Relaxed surfaces of Zr4RuPd (P4/mmm)

Miller indices refer to the conventional cell with roughly a = 3.3 Å, c = 10.7 Å. A slab's termination, or an adsorbate's site, needn't be the most stable one. Unless it was free, the lattice is the bulk crystal's, which may come from another functional.

A (103) slab (4 Pd, 4 Ru and 16 Zr atoms), relaxed in r2SCAN:
24
Lattice="3.2961 0 0 0 14.6332 0 0 0 22.538" pbc="T T F"
Zr 0 7.624 7.503
Zr 0 2.725 7.621
Zr 1.648 14.603 7.604
Pd 1.648 5.189 7.667
Zr 1.648 10.353 7.794
Ru 0 12.53 8.075
Zr 0 5.315 9.803
Pd 1.648 2.943 9.854
Zr 1.648 7.968 10.079
Ru 0 10.221 10.105
Zr 0 0.553 10.15
Zr 1.648 12.55 10.169
Zr 0 2.944 12.388
Zr 1.648 5.581 12.369
Ru 0 7.909 12.433
Zr 1.648 10.162 12.459
Pd 1.648 0.554 12.684
Zr 0 12.815 12.735
Ru 0 5.6 14.463
Zr 1.648 7.777 14.744
Zr 0 0.772 14.917
Zr 1.648 3.527 14.934
Pd 1.648 12.941 14.871
Zr 0 10.507 15.035

A (103) slab with H added as an adsorbate (1 H, 8 Pd, 8 Ru and 32 Zr atoms), relaxed in r2SCAN with the first 24 atoms held:
49
Lattice="6.5921 0 0 0 14.6332 0 0 0 22.538" pbc="T T F"
Zr 0 7.624 6.253
Zr 3.296 7.624 6.253
Zr 0 2.725 6.371
Zr 3.296 2.725 6.371
Pd 1.648 5.189 6.417
Pd 4.944 5.189 6.417
Zr 1.648 14.603 6.354
Zr 4.944 14.603 6.354
Zr 1.648 10.353 6.544
Zr 4.944 10.353 6.544
Ru 0 12.53 6.825
Ru 3.296 12.53 6.825
Pd 1.648 2.943 8.604
Pd 4.944 2.943 8.604
Zr 0 5.315 8.553
Zr 3.296 5.315 8.553
Zr 1.648 7.968 8.829
Zr 4.944 7.968 8.829
Zr 0 0.553 8.9
Zr 3.296 0.553 8.9
Ru 0 10.221 8.855
Ru 3.296 10.221 8.855
Zr 1.648 12.55 8.919
Zr 4.944 12.55 8.919
Zr 1.648 5.584 11.123
Zr 4.944 5.579 11.122
Zr 0.004 2.94 11.15
Zr 3.292 2.94 11.15
Ru 0.001 7.911 11.18
Ru 3.295 7.912 11.18
Zr 1.648 10.169 11.211
Zr 4.944 10.168 11.211
Pd 1.648 0.555 11.405
Pd 4.943 0.577 11.435
Zr 3.299 12.821 11.494
Zr 6.589 12.821 11.494
Ru 3.306 5.607 13.217
Ru 6.581 5.607 13.218
Zr 1.648 7.774 13.491
Zr 4.944 7.785 13.49
Pd 1.648 12.866 13.621
Pd 4.944 12.974 13.622
Zr 3.3 0.754 13.683
Zr 6.588 0.754 13.683
Zr 4.944 3.515 13.687
Zr 1.648 3.554 13.7
Zr 0.002 10.498 13.787
Zr 3.292 10.498 13.787
H 1.648 1.624 14.662

A (103) slab with H added as an adsorbate (1 H, 8 Pd, 8 Ru and 32 Zr atoms), relaxed in r2SCAN with the first 24 atoms held:
49
Lattice="6.5921 0 0 0 14.6332 0 0 0 22.538" pbc="T T F"
Zr 0 7.624 6.253
Zr 3.296 7.624 6.253
Zr 0 2.725 6.371
Zr 3.296 2.725 6.371
Pd 1.648 5.189 6.417
Pd 4.944 5.189 6.417
Zr 1.648 14.603 6.354
Zr 4.944 14.603 6.354
Zr 1.648 10.353 6.544
Zr 4.944 10.353 6.544
Ru 0 12.53 6.825
Ru 3.296 12.53 6.825
Pd 1.648 2.943 8.604
Pd 4.944 2.943 8.604
Zr 0 5.315 8.553
Zr 3.296 5.315 8.553
Zr 1.648 7.968 8.829
Zr 4.944 7.968 8.829
Zr 0 0.553 8.9
Zr 3.296 0.553 8.9
Ru 0 10.221 8.855
Ru 3.296 10.221 8.855
Zr 1.648 12.55 8.919
Zr 4.944 12.55 8.919
Zr 0 2.937 11.136
Zr 3.296 2.955 11.145
Zr 1.652 5.578 11.132
Zr 4.94 5.578 11.132
Ru 0 7.914 11.176
Ru 3.296 7.917 11.184
Zr 1.647 10.169 11.209
Zr 4.946 10.169 11.209
Pd 1.624 0.552 11.403
Pd 4.968 0.552 11.403
Zr 0 12.827 11.491
Zr 3.296 12.811 11.495
Ru 0 5.614 13.188
Ru 3.296 5.602 13.218
Zr 1.638 7.788 13.493
Zr 4.954 7.788 13.493
Zr 3.296 0.759 13.591
Pd 1.636 12.942 13.626
Pd 4.956 12.942 13.626
Zr 0 0.823 13.736
Zr 1.62 3.488 13.722
Zr 4.972 3.488 13.722
Zr 0 10.511 13.785
Zr 3.296 10.496 13.781
H 0 2.551 14.82
